Relaxed structures from a DFT study of H2 adsorbed on Si(111), with one H on each top Si atom

They can include metastable forms and reference structures, such as a clean host or a free molecule. Learned potentials proposed many of the starting structures, and made any amorphous part.

A slab (H20Si54), relaxed in r2SCAN+rVV10 with the first 27 atoms held:
74
Lattice="11.531 0 0 -5.7655 9.9862 0 0 0 27" pbc="T T F"
H 1.922 1.11 5
H 5.766 1.11 5
H 9.609 1.11 5
H 0 4.438 5
H 3.844 4.438 5
H 7.687 4.438 5
H -1.922 7.767 5
H 1.922 7.767 5
H 5.766 7.767 5
Si 1.922 1.11 6.496
Si 5.766 1.11 6.496
Si 9.609 1.11 6.496
Si 0 4.438 6.496
Si 3.844 4.438 6.496
Si 7.687 4.438 6.496
Si -1.922 7.767 6.496
Si 1.922 7.767 6.496
Si 5.766 7.767 6.496
Si 0 0 7.28
Si 3.844 0 7.28
Si 7.687 0 7.28
Si -1.922 3.329 7.28
Si 1.922 3.329 7.28
Si 5.766 3.329 7.28
Si -3.844 6.657 7.28
Si 0 6.657 7.28
Si 3.844 6.657 7.28
Si 0.001 -0.001 9.629
Si 3.844 -0.001 9.629
Si 7.688 0 9.629
Si -1.922 3.328 9.629
Si 1.922 3.329 9.629
Si 5.766 3.328 9.629
Si -3.843 6.658 9.629
Si 0.001 6.657 9.629
Si 3.844 6.657 9.629
Si 0.001 2.219 10.415
Si 3.845 2.219 10.415
Si 7.688 2.219 10.416
Si -1.921 5.547 10.415
Si 1.923 5.547 10.416
Si 5.766 5.547 10.415
Si -3.843 8.876 10.419
Si 0.001 8.876 10.415
Si 3.845 8.876 10.415
Si 0.001 2.218 12.766
Si 3.845 2.219 12.766
Si 7.688 2.218 12.768
Si -1.921 5.546 12.766
Si 1.923 5.547 12.767
Si 5.767 5.547 12.766
Si -3.843 8.876 12.773
Si 0.002 8.876 12.766
Si 3.845 8.876 12.766
Si 1.923 1.111 13.53
Si 5.767 1.108 13.529
Si 9.611 1.108 13.529
Si 0.002 4.437 13.528
Si 3.846 4.437 13.529
Si 7.689 4.438 13.529
Si -1.918 7.765 13.528
Si 1.924 7.766 13.528
Si 5.765 7.765 13.53
H 1.924 1.118 15.025
H 5.766 1.107 15.024
H 9.613 1.107 15.024
H 0.001 4.437 15.024
H 3.846 4.436 15.024
H 7.69 4.439 15.025
H -1.909 7.76 15.023
H 1.924 7.767 15.024
H 5.758 7.761 15.025
H -3.446 8.715 17.106
H -4.139 8.955 17.224

A slab (H20Si54), relaxed in r2SCAN+rVV10 with the first 27 atoms held:
74
Lattice="11.531 0 0 -5.7655 9.9862 0 0 0 27" pbc="T T F"
H 1.922 1.11 5
H 5.766 1.11 5
H 9.609 1.11 5
H 0 4.438 5
H 3.844 4.438 5
H 7.687 4.438 5
H -1.922 7.767 5
H 1.922 7.767 5
H 5.766 7.767 5
Si 1.922 1.11 6.496
Si 5.766 1.11 6.496
Si 9.609 1.11 6.496
Si 0 4.438 6.496
Si 3.844 4.438 6.496
Si 7.687 4.438 6.496
Si -1.922 7.767 6.496
Si 1.922 7.767 6.496
Si 5.766 7.767 6.496
Si 0 0 7.28
Si 3.844 0 7.28
Si 7.687 0 7.28
Si -1.922 3.329 7.28
Si 1.922 3.329 7.28
Si 5.766 3.329 7.28
Si -3.844 6.657 7.28
Si 0 6.657 7.28
Si 3.844 6.657 7.28
Si 0 0 9.629
Si 3.844 0 9.629
Si 7.688 0 9.629
Si -1.921 3.329 9.629
Si 1.922 3.329 9.629
Si 5.766 3.329 9.629
Si -3.843 6.657 9.629
Si 0 6.657 9.629
Si 3.844 6.657 9.629
Si 0.001 2.219 10.416
Si 3.845 2.219 10.415
Si 7.688 2.219 10.415
Si -1.921 5.547 10.416
Si 1.923 5.547 10.416
Si 5.766 5.547 10.416
Si -3.843 8.876 10.416
Si 0.001 8.876 10.416
Si 3.845 8.876 10.416
Si 0.001 2.219 12.768
Si 3.845 2.219 12.766
Si 7.688 2.219 12.766
Si -1.921 5.547 12.767
Si 1.923 5.547 12.767
Si 5.767 5.547 12.767
Si -3.842 8.876 12.767
Si 0.001 8.876 12.768
Si 3.844 8.877 12.768
Si 1.924 1.109 13.529
Si 5.767 1.109 13.529
Si 9.61 1.109 13.529
Si 0.002 4.438 13.53
Si 3.845 4.437 13.529
Si 7.689 4.437 13.529
Si -1.92 7.766 13.529
Si 1.923 7.766 13.53
Si 5.767 7.766 13.528
H 1.927 1.11 15.024
H 5.767 1.109 15.024
H 9.607 1.11 15.024
H 0.002 4.438 15.025
H 3.846 4.437 15.025
H 7.689 4.437 15.025
H -1.921 7.766 15.025
H 1.924 7.766 15.025
H 5.767 7.763 15.023
H -5.662 9.806 17.102
H -0.097 0.291 17.639

A slab (H20Si54), relaxed in r2SCAN+rVV10 with the first 27 atoms held:
74
Lattice="11.531 0 0 -5.7655 9.9862 0 0 0 27" pbc="T T F"
H 1.922 1.11 5
H 5.766 1.11 5
H 9.609 1.11 5
H 0 4.438 5
H 3.844 4.438 5
H 7.687 4.438 5
H -1.922 7.767 5
H 1.922 7.767 5
H 5.766 7.767 5
Si 1.922 1.11 6.496
Si 5.766 1.11 6.496
Si 9.609 1.11 6.496
Si 0 4.438 6.496
Si 3.844 4.438 6.496
Si 7.687 4.438 6.496
Si -1.922 7.767 6.496
Si 1.922 7.767 6.496
Si 5.766 7.767 6.496
Si 0 0 7.28
Si 3.844 0 7.28
Si 7.687 0 7.28
Si -1.922 3.329 7.28
Si 1.922 3.329 7.28
Si 5.766 3.329 7.28
Si -3.844 6.657 7.28
Si 0 6.657 7.28
Si 3.844 6.657 7.28
Si 0 0 9.629
Si 3.844 0 9.629
Si 7.688 0 9.629
Si -1.921 3.329 9.629
Si 1.922 3.329 9.629
Si 5.766 3.329 9.629
Si -3.843 6.657 9.629
Si 0 6.657 9.629
Si 3.844 6.657 9.629
Si 0.001 2.219 10.416
Si 3.845 2.218 10.415
Si 7.688 2.219 10.416
Si -1.921 5.547 10.416
Si 1.923 5.547 10.416
Si 5.766 5.547 10.416
Si -3.843 8.876 10.415
Si 0.001 8.876 10.416
Si 3.844 8.876 10.416
Si 0.001 2.219 12.767
Si 3.845 2.218 12.766
Si 7.688 2.219 12.767
Si -1.921 5.547 12.768
Si 1.923 5.547 12.768
Si 5.766 5.547 12.768
Si -3.842 8.876 12.767
Si 0.001 8.876 12.767
Si 3.845 8.876 12.767
Si 1.924 1.109 13.529
Si 5.767 1.109 13.529
Si 9.611 1.109 13.529
Si 0.002 4.437 13.53
Si 3.845 4.436 13.53
Si 7.689 4.437 13.53
Si -1.92 7.766 13.529
Si 1.923 7.766 13.529
Si 5.767 7.766 13.528
H 1.924 1.108 15.024
H 5.767 1.108 15.025
H 9.611 1.108 15.025
H 0.002 4.437 15.025
H 3.845 4.434 15.025
H 7.689 4.437 15.025
H -1.92 7.766 15.025
H 1.923 7.767 15.025
H 5.769 7.767 15.024
H 3.964 6.782 17.169
H 3.803 6.346 17.747
